Relaxed structures from a DFT study of CoH(PF3)4 adsorbed on Si-terminated CoSi2(111)

They can include metastable forms and reference structures, such as a clean host or a free molecule. Learned potentials proposed many of the starting structures, and made any amorphous part.

A slab (Co49F12HP4Si96), relaxed in rev-vdW-DF2 with the first 72 atoms held:
162
Lattice="13.1029 0 0 -6.5515 11.3475 0 0 0 30" pbc="T T F"
Si 4.368 0 6
Si 10.919 0 6
Si 1.092 1.891 6
Si 7.643 1.891 6
Si -2.184 3.783 6
Si 4.368 3.783 6
Si 1.092 5.674 6
Si 7.643 5.674 6
Si -2.184 7.565 6
Si 4.368 7.565 6
Si -5.46 9.456 6
Si 1.092 9.456 6
Co 2.184 0 6.772
Co 8.735 0 6.772
Co -1.092 1.891 6.772
Co 5.46 1.891 6.772
Co 2.184 3.783 6.772
Co 8.735 3.783 6.772
Co -1.092 5.674 6.772
Co 5.459 5.674 6.772
Co -4.368 7.565 6.772
Co 2.184 7.565 6.772
Co -1.092 9.456 6.772
Co 5.459 9.456 6.772
Si 0 0 7.544
Si 6.551 0 7.544
Si 3.276 1.891 7.544
Si 9.827 1.891 7.544
Si 0 3.783 7.544
Si 6.551 3.783 7.544
Si -3.276 5.674 7.544
Si 3.276 5.674 7.544
Si 0 7.565 7.544
Si 6.551 7.565 7.544
Si -3.276 9.456 7.544
Si 3.276 9.456 7.544
Si 2.184 0 9.088
Si 8.735 0 9.088
Si -1.092 1.891 9.088
Si 5.46 1.891 9.088
Si 2.184 3.783 9.088
Si 8.735 3.783 9.088
Si -1.092 5.674 9.088
Si 5.459 5.674 9.088
Si -4.368 7.565 9.088
Si 2.184 7.565 9.088
Si -1.092 9.456 9.088
Si 5.459 9.456 9.088
Co 0 0 9.861
Co 6.551 0 9.861
Co 3.276 1.891 9.861
Co 9.827 1.891 9.861
Co 0 3.783 9.861
Co 6.551 3.783 9.861
Co -3.276 5.674 9.861
Co 3.276 5.674 9.861
Co 0 7.565 9.861
Co 6.551 7.565 9.861
Co -3.276 9.456 9.861
Co 3.276 9.456 9.861
Si 4.368 0 10.633
Si 10.919 0 10.633
Si 1.092 1.891 10.633
Si 7.643 1.891 10.633
Si -2.184 3.783 10.633
Si 4.368 3.783 10.633
Si 1.092 5.674 10.633
Si 7.643 5.674 10.633
Si -2.184 7.565 10.633
Si 4.368 7.565 10.633
Si -5.46 9.456 10.633
Si 1.092 9.456 10.633
Si 3.272 1.888 12.186
Si 9.825 1.887 12.186
Si -0.003 3.779 12.186
Si 6.549 3.778 12.186
Si 3.273 5.67 12.186
Si 9.824 5.668 12.186
Si -0.003 7.56 12.186
Si 6.548 7.559 12.186
Si -3.279 9.45 12.186
Si 3.274 9.451 12.186
Si -0.001 11.343 12.186
Si 6.548 11.343 12.186
Co 1.088 1.888 12.938
Co 7.642 1.887 12.938
Co 4.365 3.779 12.938
Co 10.916 3.778 12.94
Co 1.089 5.67 12.939
Co 7.641 5.669 12.939
Co -2.187 7.559 12.938
Co 4.365 7.56 12.94
Co 1.091 9.451 12.938
Co 7.639 9.451 12.938
Co -2.186 11.343 12.934
Co 4.365 11.343 12.939
Si 5.457 1.888 13.717
Si 12.008 1.887 13.724
Si 2.181 3.779 13.722
Si 8.733 3.779 13.724
Si -1.094 5.669 13.724
Si 5.457 5.67 13.724
Si 2.182 7.561 13.724
Si 8.733 7.561 13.722
Si -1.094 9.452 13.717
Si 5.457 9.452 13.724
Si -4.37 11.343 13.717
Si 2.182 11.343 13.722
Si -2.185 11.346 15.248
Si 1.09 1.891 15.255
Si 7.644 1.891 15.255
Si 4.367 3.783 15.255
Si 10.918 3.781 15.258
Si 1.091 5.672 15.256
Si 7.643 5.673 15.256
Si -2.185 7.562 15.255
Si 4.367 7.564 15.258
Si 1.093 9.454 15.255
Si 7.642 9.454 15.255
Si 4.367 11.346 15.256
Co 5.458 1.888 16.016
Co 12.009 1.889 16.026
Co 2.182 3.78 16.023
Co 8.734 3.78 16.026
Co -1.093 5.67 16.026
Co 5.458 5.671 16.026
Co 2.183 7.562 16.026
Co 8.733 7.562 16.023
Co -1.094 9.454 16.015
Co 5.457 9.453 16.026
Co -4.369 11.345 16.015
Co 2.183 11.345 16.023
Si 3.274 1.887 16.701
Si 9.824 1.887 16.715
Si -0.001 3.778 16.715
Si 6.549 3.779 16.707
Si 3.274 5.669 16.715
Si 9.825 5.672 16.715
Si -0.002 7.562 16.707
Si 6.551 7.562 16.715
Si -3.277 9.454 16.701
Si 3.272 9.454 16.715
Si -0.003 11.344 16.701
Si 6.55 11.344 16.707
H -2.188 11.341 19.442
F 1.665 1.179 19.816
F 6.739 1.738 19.816
F 4.68 2.924 19.816
F -1.865 8.413 19.814
F 0.192 9.602 19.816
F -4.883 10.15 19.813
P 5.382 1.764 20.623
P -1.165 9.574 20.622
P -4.23 11.339 20.622
Co -2.188 11.341 20.942
F 5.881 2.631 21.848
F -0.666 8.707 21.848
F -5.231 11.335 21.846
P -2.19 11.341 23.016
F 3.673 1.183 23.777
F -2.876 10.15 23.776
F -0.816 11.342 23.778

A slab (Co49F12HP4Si96), relaxed in rev-vdW-DF2 with the first 72 atoms held:
162
Lattice="13.1029 0 0 -6.5515 11.3475 0 0 0 30" pbc="T T F"
Si 4.368 0 6
Si 10.919 0 6
Si 1.092 1.891 6
Si 7.643 1.891 6
Si -2.184 3.783 6
Si 4.368 3.783 6
Si 1.092 5.674 6
Si 7.643 5.674 6
Si -2.184 7.565 6
Si 4.368 7.565 6
Si -5.46 9.456 6
Si 1.092 9.456 6
Co 2.184 0 6.772
Co 8.735 0 6.772
Co -1.092 1.891 6.772
Co 5.46 1.891 6.772
Co 2.184 3.783 6.772
Co 8.735 3.783 6.772
Co -1.092 5.674 6.772
Co 5.459 5.674 6.772
Co -4.368 7.565 6.772
Co 2.184 7.565 6.772
Co -1.092 9.456 6.772
Co 5.459 9.456 6.772
Si 0 0 7.544
Si 6.551 0 7.544
Si 3.276 1.891 7.544
Si 9.827 1.891 7.544
Si 0 3.783 7.544
Si 6.551 3.783 7.544
Si -3.276 5.674 7.544
Si 3.276 5.674 7.544
Si 0 7.565 7.544
Si 6.551 7.565 7.544
Si -3.276 9.456 7.544
Si 3.276 9.456 7.544
Si 2.184 0 9.088
Si 8.735 0 9.088
Si -1.092 1.891 9.088
Si 5.46 1.891 9.088
Si 2.184 3.783 9.088
Si 8.735 3.783 9.088
Si -1.092 5.674 9.088
Si 5.459 5.674 9.088
Si -4.368 7.565 9.088
Si 2.184 7.565 9.088
Si -1.092 9.456 9.088
Si 5.459 9.456 9.088
Co 0 0 9.861
Co 6.551 0 9.861
Co 3.276 1.891 9.861
Co 9.827 1.891 9.861
Co 0 3.783 9.861
Co 6.551 3.783 9.861
Co -3.276 5.674 9.861
Co 3.276 5.674 9.861
Co 0 7.565 9.861
Co 6.551 7.565 9.861
Co -3.276 9.456 9.861
Co 3.276 9.456 9.861
Si 4.368 0 10.633
Si 10.919 0 10.633
Si 1.092 1.891 10.633
Si 7.643 1.891 10.633
Si -2.184 3.783 10.633
Si 4.368 3.783 10.633
Si 1.092 5.674 10.633
Si 7.643 5.674 10.633
Si -2.184 7.565 10.633
Si 4.368 7.565 10.633
Si -5.46 9.456 10.633
Si 1.092 9.456 10.633
Si 3.272 1.886 12.187
Si 9.825 1.886 12.186
Si -0.002 3.778 12.186
Si 6.549 3.778 12.185
Si 3.272 5.67 12.186
Si 9.825 5.669 12.186
Si -0.003 7.56 12.186
Si 6.548 7.561 12.186
Si -3.279 9.451 12.185
Si 3.273 9.452 12.186
Si -0.003 11.342 12.187
Si 6.549 11.343 12.186
Co 1.089 1.887 12.939
Co 7.641 1.886 12.938
Co 4.364 3.778 12.938
Co 10.917 3.778 12.938
Co 1.089 5.669 12.939
Co 7.641 5.669 12.938
Co -2.186 7.561 12.938
Co 4.364 7.561 12.938
Co 1.089 9.452 12.939
Co 7.641 9.452 12.938
Co -2.187 11.342 12.937
Co 4.365 11.343 12.939
Si 5.457 1.886 13.719
Si 12.009 1.887 13.723
Si 2.181 3.779 13.723
Si 8.734 3.778 13.72
Si -1.094 5.67 13.722
Si 5.456 5.67 13.72
Si 2.181 7.561 13.723
Si 8.733 7.561 13.722
Si -1.094 9.452 13.722
Si 5.457 9.452 13.722
Si -4.37 11.344 13.722
Si 2.181 11.343 13.723
Si 1.09 1.89 15.256
Si 7.642 1.892 15.256
Si -2.184 3.781 15.256
Si 4.368 3.782 15.256
Si 1.09 5.673 15.256
Si 7.641 5.671 15.255
Si -2.184 7.565 15.255
Si 4.366 7.564 15.256
Si -5.46 9.456 15.255
Si 1.091 9.454 15.256
Si -2.185 11.346 15.255
Si 4.367 11.346 15.256
Co 5.458 1.889 16.017
Co 12.01 1.889 16.025
Co 2.182 3.78 16.024
Co 8.733 3.78 16.02
Co -1.093 5.671 16.024
Co 5.457 5.671 16.02
Co 2.182 7.563 16.025
Co 8.733 7.562 16.023
Co -1.094 9.453 16.024
Co 5.457 9.454 16.024
Co -4.37 11.344 16.024
Co 2.182 11.345 16.024
Si 3.273 1.888 16.703
Si 9.825 1.888 16.706
Si -0.002 3.78 16.715
Si 6.55 3.78 16.722
Si 3.273 5.671 16.705
Si 9.825 5.671 16.703
Si -0.003 7.561 16.714
Si 6.55 7.562 16.703
Si -3.278 9.452 16.714
Si 3.274 9.453 16.715
Si -0.003 11.344 16.703
Si 6.549 11.344 16.714
H 6.597 3.91 19.571
F 6.319 0.989 19.911
F 4.246 2.151 19.912
F 9.262 5.124 19.943
F 6.25 6.821 19.948
F 9.3 2.749 19.951
F 4.201 5.62 19.952
P 5.595 2.126 20.733
P 8.632 3.928 20.76
P 5.557 5.659 20.762
Co 6.592 3.901 21.08
F 5.094 1.232 21.937
F 9.639 3.949 21.979
F 5.05 6.528 21.982
P 6.581 3.886 23.155
F 7.276 2.697 23.912
F 5.203 3.868 23.909
F 7.253 5.078 23.929

A slab (Co49F12HP4Si96), relaxed in rev-vdW-DF2 with the first 72 atoms held:
162
Lattice="13.1029 0 0 -6.5515 11.3475 0 0 0 30" pbc="T T F"
Si 4.368 0 6
Si 10.919 0 6
Si 1.092 1.891 6
Si 7.643 1.891 6
Si -2.184 3.783 6
Si 4.368 3.783 6
Si 1.092 5.674 6
Si 7.643 5.674 6
Si -2.184 7.565 6
Si 4.368 7.565 6
Si -5.46 9.456 6
Si 1.092 9.456 6
Co 2.184 0 6.772
Co 8.735 0 6.772
Co -1.092 1.891 6.772
Co 5.46 1.891 6.772
Co 2.184 3.783 6.772
Co 8.735 3.783 6.772
Co -1.092 5.674 6.772
Co 5.459 5.674 6.772
Co -4.368 7.565 6.772
Co 2.184 7.565 6.772
Co -1.092 9.456 6.772
Co 5.459 9.456 6.772
Si 0 0 7.544
Si 6.551 0 7.544
Si 3.276 1.891 7.544
Si 9.827 1.891 7.544
Si 0 3.783 7.544
Si 6.551 3.783 7.544
Si -3.276 5.674 7.544
Si 3.276 5.674 7.544
Si 0 7.565 7.544
Si 6.551 7.565 7.544
Si -3.276 9.456 7.544
Si 3.276 9.456 7.544
Si 2.184 0 9.088
Si 8.735 0 9.088
Si -1.092 1.891 9.088
Si 5.46 1.891 9.088
Si 2.184 3.783 9.088
Si 8.735 3.783 9.088
Si -1.092 5.674 9.088
Si 5.459 5.674 9.088
Si -4.368 7.565 9.088
Si 2.184 7.565 9.088
Si -1.092 9.456 9.088
Si 5.459 9.456 9.088
Co 0 0 9.861
Co 6.551 0 9.861
Co 3.276 1.891 9.861
Co 9.827 1.891 9.861
Co 0 3.783 9.861
Co 6.551 3.783 9.861
Co -3.276 5.674 9.861
Co 3.276 5.674 9.861
Co 0 7.565 9.861
Co 6.551 7.565 9.861
Co -3.276 9.456 9.861
Co 3.276 9.456 9.861
Si 4.368 0 10.633
Si 10.919 0 10.633
Si 1.092 1.891 10.633
Si 7.643 1.891 10.633
Si -2.184 3.783 10.633
Si 4.368 3.783 10.633
Si 1.092 5.674 10.633
Si 7.643 5.674 10.633
Si -2.184 7.565 10.633
Si 4.368 7.565 10.633
Si -5.46 9.456 10.633
Si 1.092 9.456 10.633
Si 3.273 1.886 12.186
Si 9.824 1.887 12.186
Si -0.004 3.778 12.186
Si 6.549 3.778 12.186
Si 3.273 5.67 12.186
Si 9.824 5.669 12.186
Si -0.003 7.56 12.186
Si 6.549 7.56 12.186
Si -3.279 9.452 12.185
Si 3.272 9.451 12.186
Si -0.003 11.344 12.186
Si 6.549 11.343 12.185
Co 1.09 1.886 12.938
Co 7.642 1.889 12.939
Co 4.364 3.778 12.937
Co 10.914 3.778 12.939
Co 1.09 5.669 12.938
Co 7.641 5.668 12.939
Co -2.187 7.561 12.937
Co 4.364 7.561 12.938
Co 1.089 9.451 12.938
Co 7.64 9.453 12.938
Co -2.187 11.343 12.938
Co 4.365 11.343 12.937
Si 5.457 1.887 13.72
Si 12.008 1.887 13.719
Si 2.181 3.778 13.722
Si 8.733 3.779 13.731
Si -1.094 5.67 13.719
Si 5.457 5.67 13.719
Si 2.181 7.561 13.723
Si 8.733 7.561 13.719
Si -1.095 9.453 13.722
Si 5.457 9.452 13.722
Si -4.37 11.343 13.724
Si 2.181 11.343 13.719
Si 1.092 1.889 15.255
Si 7.643 1.891 15.257
Si 4.366 3.781 15.254
Si 10.917 3.781 15.256
Si 1.093 5.673 15.255
Si 7.643 5.671 15.256
Si -2.185 7.565 15.254
Si 4.365 7.565 15.255
Si -5.461 9.457 15.255
Si 1.09 9.453 15.255
Si -2.186 11.346 15.255
Si 4.367 11.346 15.254
Co 5.458 1.888 16.018
Co 12.009 1.889 16.018
Co 2.183 3.78 16.024
Co 8.733 3.78 16.041
Co -1.093 5.671 16.017
Co 5.456 5.672 16.017
Co 2.181 7.562 16.026
Co 8.732 7.562 16.018
Co -1.095 9.453 16.024
Co 5.457 9.455 16.024
Co -4.37 11.345 16.027
Co 2.182 11.343 16.018
Si 3.275 1.888 16.713
Si 9.826 1.883 16.706
Si -0.001 3.779 16.704
Si 6.544 3.781 16.705
Si -3.274 5.674 16.706
Si 3.275 5.67 16.713
Si -0.004 7.561 16.713
Si 6.548 7.563 16.704
Si -3.279 9.451 16.713
Si 3.273 9.454 16.713
Si -0.003 11.343 16.705
Si 6.548 11.346 16.713
H 8.745 3.811 19.529
F 7.751 1.104 19.779
F -1.517 4.299 19.773
F 6.898 6.024 19.774
F 11.08 1.989 19.961
F 6.001 2.696 19.961
F 9.149 6.748 19.962
P 7.351 2.329 20.693
P 10.726 3.344 20.69
P 8.156 5.761 20.691
Co 8.745 3.812 21.032
F 6.726 1.51 21.892
F -1.352 3.214 21.888
F 7.754 6.712 21.889
P 8.747 3.813 23.107
F 9.179 2.509 23.869
F 7.401 4.092 23.87
F 9.662 4.84 23.869

A slab (Co49F12HP4Si96), relaxed in rev-vdW-DF2 with the first 72 atoms held:
162
Lattice="13.1029 0 0 -6.5515 11.3475 0 0 0 30" pbc="T T F"
Si 4.368 0 6
Si 10.919 0 6
Si 1.092 1.891 6
Si 7.643 1.891 6
Si -2.184 3.783 6
Si 4.368 3.783 6
Si 1.092 5.674 6
Si 7.643 5.674 6
Si -2.184 7.565 6
Si 4.368 7.565 6
Si -5.46 9.456 6
Si 1.092 9.456 6
Co 2.184 0 6.772
Co 8.735 0 6.772
Co -1.092 1.891 6.772
Co 5.46 1.891 6.772
Co 2.184 3.783 6.772
Co 8.735 3.783 6.772
Co -1.092 5.674 6.772
Co 5.459 5.674 6.772
Co -4.368 7.565 6.772
Co 2.184 7.565 6.772
Co -1.092 9.456 6.772
Co 5.459 9.456 6.772
Si 0 0 7.544
Si 6.551 0 7.544
Si 3.276 1.891 7.544
Si 9.827 1.891 7.544
Si 0 3.783 7.544
Si 6.551 3.783 7.544
Si -3.276 5.674 7.544
Si 3.276 5.674 7.544
Si 0 7.565 7.544
Si 6.551 7.565 7.544
Si -3.276 9.456 7.544
Si 3.276 9.456 7.544
Si 2.184 0 9.088
Si 8.735 0 9.088
Si -1.092 1.891 9.088
Si 5.46 1.891 9.088
Si 2.184 3.783 9.088
Si 8.735 3.783 9.088
Si -1.092 5.674 9.088
Si 5.459 5.674 9.088
Si -4.368 7.565 9.088
Si 2.184 7.565 9.088
Si -1.092 9.456 9.088
Si 5.459 9.456 9.088
Co 0 0 9.861
Co 6.551 0 9.861
Co 3.276 1.891 9.861
Co 9.827 1.891 9.861
Co 0 3.783 9.861
Co 6.551 3.783 9.861
Co -3.276 5.674 9.861
Co 3.276 5.674 9.861
Co 0 7.565 9.861
Co 6.551 7.565 9.861
Co -3.276 9.456 9.861
Co 3.276 9.456 9.861
Si 4.368 0 10.633
Si 10.919 0 10.633
Si 1.092 1.891 10.633
Si 7.643 1.891 10.633
Si -2.184 3.783 10.633
Si 4.368 3.783 10.633
Si 1.092 5.674 10.633
Si 7.643 5.674 10.633
Si -2.184 7.565 10.633
Si 4.368 7.565 10.633
Si -5.46 9.456 10.633
Si 1.092 9.456 10.633
Si 3.274 1.886 12.187
Si 9.825 1.887 12.186
Si -0.002 3.778 12.186
Si 6.549 3.778 12.185
Si 3.273 5.669 12.186
Si 9.825 5.669 12.186
Si -0.002 7.56 12.186
Si 6.548 7.56 12.186
Si -3.278 9.451 12.185
Si 3.273 9.451 12.186
Si -0.003 11.342 12.186
Si 6.549 11.342 12.185
Co 1.09 1.886 12.937
Co 7.641 1.886 12.938
Co 4.365 3.778 12.939
Co 10.918 3.778 12.938
Co 1.089 5.67 12.939
Co 7.641 5.669 12.938
Co -2.186 7.56 12.939
Co 4.364 7.561 12.938
Co 1.089 9.451 12.939
Co 7.641 9.451 12.938
Co -2.186 11.342 12.938
Co 4.366 11.342 12.937
Si 5.457 1.886 13.721
Si 12.009 1.887 13.721
Si 2.182 3.778 13.72
Si 8.734 3.778 13.721
Si -1.094 5.67 13.724
Si 5.457 5.67 13.722
Si 2.181 7.561 13.724
Si 8.733 7.561 13.72
Si -1.094 9.451 13.724
Si 5.457 9.452 13.721
Si -4.37 11.343 13.721
Si 2.182 11.343 13.719
Si 1.091 1.889 15.254
Si 7.641 1.891 15.257
Si -2.183 3.782 15.255
Si 4.369 3.782 15.257
Si 1.091 5.673 15.256
Si 7.643 5.67 15.257
Si -2.183 7.563 15.256
Si 4.366 7.563 15.256
Si -5.46 9.455 15.254
Si 1.091 9.454 15.256
Si -2.183 11.345 15.256
Si 4.368 11.345 15.253
Co -1.091 1.888 16.022
Co 5.459 1.889 16.021
Co 2.182 3.78 16.019
Co 8.734 3.779 16.021
Co -1.093 5.67 16.026
Co 5.459 5.67 16.022
Co 2.183 7.562 16.026
Co 8.735 7.561 16.019
Co -1.094 9.453 16.026
Co 5.457 9.454 16.022
Co -4.369 11.343 16.023
Co 2.182 11.343 16.018
Si 3.272 1.886 16.697
Si 9.829 1.886 16.694
Si -0.001 3.778 16.713
Si 6.551 3.778 16.726
Si 3.275 5.67 16.712
Si 9.826 5.669 16.711
Si -0.002 7.561 16.714
Si 6.55 7.564 16.697
Si -3.278 9.452 16.713
Si 3.274 9.454 16.713
Si -0.002 11.344 16.711
Si 6.55 11.343 16.712
H 6.613 3.751 19.454
F 8.305 1.411 19.718
F 3.742 3.457 19.71
F 7.779 6.388 19.71
F 4.837 1.36 19.917
F 9.569 3.411 19.921
F 5.417 6.482 19.936
P 8.356 2.696 20.635
P 4.826 2.769 20.631
P 6.65 5.788 20.637
Co 6.612 3.75 20.965
F 9.162 2.067 21.842
F 3.874 2.387 21.835
F 6.802 6.799 21.844
P 6.61 3.747 23.04
F 6.544 2.373 23.8
F 7.832 4.374 23.805
F 5.454 4.489 23.803
